Relaxed surfaces of Ni2Pd (Immm)

Miller indices refer to the conventional cell with roughly a = 2.6 Å, b = 3.6 Å, c = 7.7 Å. A slab's termination, or an adsorbate's site, needn't be the most stable one. Unless it was free, the lattice is the bulk crystal's, which may come from another functional.

A (110) slab (10 Ni and 5 Pd atoms, net moment 10.2 μB), relaxed in r2SCAN:
15
Lattice="4.3992 0 0 -2.1996 3.9313 0 0 0 22.7076" pbc="T T F"
Pd 4.371 0 7.072
Ni 2.111 1.371 7.217
Ni -0.089 2.56 7.217
Ni 0.618 1.352 9.238
Ni 2.818 2.58 9.238
Pd 2.84 0 9.26
Pd 1.263 0 11.354
Ni 3.463 1.382 11.354
Ni 1.263 2.55 11.354
Pd 4.087 0 13.448
Ni 1.909 1.352 13.47
Ni -0.291 2.58 13.47
Ni 0.416 1.371 15.491
Ni 2.616 2.56 15.491
Pd 2.555 0 15.635

A (013) slab (10 Ni and 5 Pd atoms, net moment 10.4 μB), relaxed in r2SCAN:
15
Lattice="2.6262 0 0 1.3131 6.5939 0 0 0 22.7922" pbc="T T F"
Pd 2.626 2.838 7.148
Ni 1.313 0.577 7.245
Ni 1.313 5.081 7.209
Ni 2.626 1.316 9.219
Ni 1.313 3.446 9.301
Pd 2.626 5.687 9.331
Ni 2.626 4.122 11.317
Pd 1.313 1.906 11.396
Ni 1.313 6.285 11.475
Ni 1.313 0.366 13.492
Pd 1.313 4.72 13.461
Ni 2.626 2.496 13.573
Ni 1.313 3.235 15.547
Pd 2.626 0.974 15.644
Ni 2.626 5.326 15.583

A (011) slab (8 Ni and 4 Pd atoms, net moment 7.9 μB), relaxed in r2SCAN:
12
Lattice="2.6262 0 0 1.3131 4.3091 0 0 0 26.0369" pbc="T T F"
Ni 2.626 3.769 7.326
Pd 2.626 1.437 8.103
Ni 1.313 3.375 9.277
Ni 1.313 0.924 10.336
Pd 2.626 2.891 11.428
Ni 2.626 0.562 12.425
Ni 1.313 2.355 13.612
Pd 1.313 0.026 14.608
Ni 2.626 1.993 15.701
Ni 1.313 3.851 16.76
Pd 1.313 1.48 17.934
Ni 2.626 3.457 18.711

A (015) slab (32 Ni and 16 Pd atoms, net moment 32.6 μB), relaxed in r2SCAN:
48
Lattice="2.6262 0 0 0 19.3185 0 0 0 25.771" pbc="T T F"
Pd 0 0.028 7.249
Ni 1.313 17.169 7.704
Ni 0 7.439 7.751
Ni 1.313 5.42 8.123
Ni 0 15.125 8.09
Pd 0 3.263 8.543
Pd 1.313 12.923 8.498
Ni 0 10.738 9.024
Ni 1.313 1.111 9.168
Ni 1.313 8.745 9.321
Ni 0 18.324 9.53
Pd 0 6.564 10.043
Pd 1.313 16.134 10.036
Ni 1.313 4.333 10.533
Ni 0 13.927 10.486
Ni 1.313 11.806 10.835
Ni 0 2.206 10.917
Pd 0 9.621 11.384
Pd 1.313 0.05 11.514
Ni 1.313 7.465 12.031
Ni 0 17.186 11.967
Ni 1.313 15.021 12.307
Ni 0 5.417 12.382
Pd 0 12.858 12.848
Pd 1.313 3.273 12.923
Ni 1.313 10.713 13.389
Ni 0 1.109 13.464
Ni 0 8.666 13.74
Ni 1.313 18.263 13.804
Pd 0 16.081 14.257
Pd 1.313 6.509 14.387
Ni 0 4.325 14.936
Ni 1.313 13.925 14.854
Ni 0 11.797 15.238
Ni 1.313 2.203 15.285
Pd 1.313 9.567 15.728
Pd 0 19.315 15.735
Ni 1.313 17.125 16.241
Ni 0 7.386 16.45
Ni 0 15.019 16.603
Ni 1.313 5.393 16.747
Pd 1.313 12.868 17.228
Pd 0 3.208 17.272
Ni 0 10.71 17.648
Ni 1.313 1.005 17.681
Ni 1.313 8.691 18.02
Ni 0 18.28 18.067
Pd 1.313 16.102 18.522
